Relaxed surfaces of HfPt4Zn3 (Pmma)

Miller indices refer to the conventional cell with roughly a = 9.2 Å, b = 5.7 Å, c = 4.7 Å. A slab's termination, or an adsorbate's site, needn't be the most stable one. Unless it was free, the lattice is the bulk crystal's, which may come from another functional.

A (100) slab with OH added as an adsorbate (1 H, 4 Hf, 1 O, 16 Pt and 12 Zn atoms), relaxed in r2SCAN with the first 16 atoms held:
34
Lattice="4.6609 5.7282 0 -4.6609 5.7282 0 0 0 21.8267" pbc="T T F"
Zn -2.105 2.864 6.239
Zn -2.135 5.728 6.243
Zn 2.526 5.728 6.243
Zn -2.105 8.592 6.239
Pt 0.185 1.455 6.329
Pt 0.185 4.274 6.329
Pt 0.185 7.183 6.329
Pt 0.185 10.002 6.329
Hf 0 0 8.526
Zn 0 2.864 8.526
Pt -2.33 4.253 8.526
Pt 2.33 4.253 8.526
Hf 0 5.728 8.526
Pt -2.33 7.203 8.526
Pt 2.33 7.203 8.526
Zn 0 8.592 8.526
Zn 1.898 2.872 10.685
Zn 1.898 8.584 10.685
Pt -0.429 4.241 10.823
Zn -2.722 5.728 10.768
Zn 2 5.728 10.775
Pt -0.429 7.216 10.823
Pt -0.401 1.454 10.858
Pt -0.4 10.002 10.857
Pt -2.82 4.234 12.869
Pt 1.864 4.233 12.875
Pt -2.823 7.222 12.87
Pt 1.866 7.223 12.875
Hf -0.47 5.729 13.04
Zn -0.503 2.879 13.199
Zn -0.503 8.576 13.199
Hf 4.176 5.724 13.496
O 4.205 5.729 15.384
H 4.218 5.766 16.336

A (100) slab (4 Hf, 16 Pt and 12 Zn atoms), relaxed in r2SCAN with the first 16 atoms held:
32
Lattice="4.6609 5.7282 0 -4.6609 5.7282 0 0 0 21.8267" pbc="T T F"
Zn -2.105 2.864 6.239
Zn -2.135 5.728 6.243
Zn 2.526 5.728 6.243
Zn -2.105 8.592 6.239
Pt 0.185 1.455 6.329
Pt 0.185 4.274 6.329
Pt 0.185 7.183 6.329
Pt 0.185 10.002 6.329
Hf 0 0 8.526
Zn 0 2.864 8.526
Pt -2.33 4.253 8.526
Pt 2.33 4.253 8.526
Hf 0 5.728 8.526
Pt -2.33 7.203 8.526
Pt 2.33 7.203 8.526
Zn 0 8.592 8.526
Zn 1.843 2.864 10.696
Zn 1.843 8.592 10.696
Pt -0.473 1.484 10.845
Pt -0.473 4.244 10.845
Zn -2.755 5.728 10.801
Zn 1.906 5.728 10.801
Pt -0.473 7.212 10.845
Pt -0.473 9.972 10.845
Pt -2.831 4.221 12.922
Pt 1.83 4.221 12.922
Pt -2.831 7.235 12.922
Pt 1.83 7.235 12.922
Hf -0.497 5.728 13.07
Hf 4.164 5.728 13.07
Zn -0.516 2.865 13.27
Zn -0.516 8.592 13.27
